Relaxed crystal structures

Sr2CrWO6 (I4/m), relaxed in r2SCAN+U:
{"group": "I4/m", "cell": {"a": 5.598, "c": 7.752}, "sites": [["Sr", "4d", 0, 0.5, 0.25], ["Cr", "2a", 0, 0, 0], ["W", "2b", 0, 0, 0.5], ["O", "4e", 0, 0, 0.2544], ["O", "8h", 0.2213, 0.2756, 0]]}

Ra2CrWO6 (I4/mmm), relaxed in r2SCAN+U:
{"group": "I4/mmm", "cell": {"a": 5.656, "c": 9.06}, "sites": [["Ra", "4d", 0, 0.5, 0.25], ["Cr", "2a", 0, 0, 0], ["W", "2b", 0, 0, 0.5], ["O", "4e", 0, 0, 0.2881], ["O", "8h", 0.2571, 0.2571, 0]]}

CrHf(BO3)2 (P-1), relaxed in r2SCAN+U:
{"group": "P-1", "cell": {"a": 6.048, "b": 5.848, "c": 5.646, "alpha": 48.85, "beta": 49.53, "gamma": 47.51}, "sites": [["Cr", "1a", 0, 0, 0], ["Hf", "1h", 0.5, 0.5, 0.5], ["B", "2i", 0.2222, 0.2563, 0.2664], ["O", "2i", 0.4897, 0.9571, 0.2821], ["O", "2i", 0.2334, 0.5414, 0.9703], ["O", "2i", 0.9347, 0.2727, 0.5447]]}

CrZr(BO3)2 (P-1), relaxed in r2SCAN+U:
{"group": "P-1", "cell": {"a": 6.061, "b": 5.867, "c": 5.674, "alpha": 48.65, "beta": 49.51, "gamma": 47.51}, "sites": [["Cr", "1a", 0, 0, 0], ["Zr", "1h", 0.5, 0.5, 0.5], ["B", "2i", 0.2235, 0.2572, 0.2666], ["O", "2i", 0.4915, 0.9591, 0.2801], ["O", "2i", 0.2322, 0.5435, 0.9718], ["O", "2i", 0.9381, 0.2705, 0.5452]]}

MnCrTi2O6 (P1), relaxed in r2SCAN+U:
{"group": "P1", "cell": {"a": 5.481, "b": 5.702, "c": 5.621, "alpha": 53.17, "beta": 55.01, "gamma": 55.09}, "sites": [["Cr", "1a", 0.356, 0.356, 0.356], ["Mn", "1a", 0.6609, 0.6367, 0.6373], ["Ti", "1a", 0.1566, 0.1518, 0.1449], ["Ti", "1a", 0.8583, 0.8577, 0.8514], ["O", "1a", 0.5758, 0.945, 0.212], ["O", "1a", 0.2303, 0.5626, 0.9659], ["O", "1a", 0.9816, 0.2167, 0.5613], ["O", "1a", 0.438, 0.0803, 0.7695], ["O", "1a", 0.7727, 0.4494, 0.0582], ["O", "1a", 0.0439, 0.7977, 0.4436]]}

MgCrTi2O6 (P1), relaxed in r2SCAN+U:
{"group": "P1", "cell": {"a": 5.398, "b": 5.435, "c": 5.525, "alpha": 54.85, "beta": 55.44, "gamma": 55.74}, "sites": [["Cr", "1a", 0.356, 0.356, 0.356], ["Mg", "1a", 0.6583, 0.6532, 0.6563], ["Ti", "1a", 0.1709, 0.145, 0.1479], ["Ti", "1a", 0.8555, 0.8663, 0.8686], ["O", "1a", 0.5584, 0.971, 0.2575], ["O", "1a", 0.2522, 0.5546, 0.9739], ["O", "1a", 0.9635, 0.2472, 0.5674], ["O", "1a", 0.4413, 0.0756, 0.7651], ["O", "1a", 0.7685, 0.45, 0.0734], ["O", "1a", 0.0799, 0.7628, 0.445]]}

Sr2CrWO6 (I4/m), relaxed in r2SCAN+U:
{"group": "I4/m", "cell": {"a": 5.458, "c": 8.557}, "sites": [["Sr", "4d", 0, 0.5, 0.25], ["Cr", "2a", 0, 0, 0], ["W", "2b", 0, 0, 0.5], ["O", "4e", 0, 0, 0.2746], ["O", "8h", 0.2069, 0.3056, 0]]}

Ra2CrTaO6 (Fm-3m), relaxed in r2SCAN+U:
{"group": "Fm-3m", "cell": {"a": 8.171}, "sites": [["Ra", "8c", 0.25, 0.25, 0.25], ["Cr", "4a", 0, 0, 0], ["Ta", "4b", 0.5, 0.5, 0.5], ["O", "24e", 0.2533, 0, 0]]}

Ra2CrVO6 (Fm-3m), relaxed in r2SCAN+U:
{"group": "Fm-3m", "cell": {"a": 8.007}, "sites": [["Ra", "8c", 0.25, 0.25, 0.25], ["Cr", "4a", 0, 0, 0], ["V", "4b", 0.5, 0.5, 0.5], ["O", "24e", 0.2591, 0, 0]]}

Ra2CrTaO6 (Fm-3m), relaxed in HSE06:
{"group": "Fm-3m", "cell": {"a": 8.142}, "sites": [["Ra", "8c", 0.25, 0.25, 0.25], ["Cr", "4a", 0, 0, 0], ["Ta", "4b", 0.5, 0.5, 0.5], ["O", "24e", 0.2532, 0, 0]]}

Ra2CrNbO6 (Fm-3m), relaxed in r2SCAN+U:
{"group": "Fm-3m", "cell": {"a": 8.171}, "sites": [["Ra", "8c", 0.25, 0.25, 0.25], ["Cr", "4a", 0, 0, 0], ["Nb", "4b", 0.5, 0.5, 0.5], ["O", "24e", 0.2528, 0, 0]]}
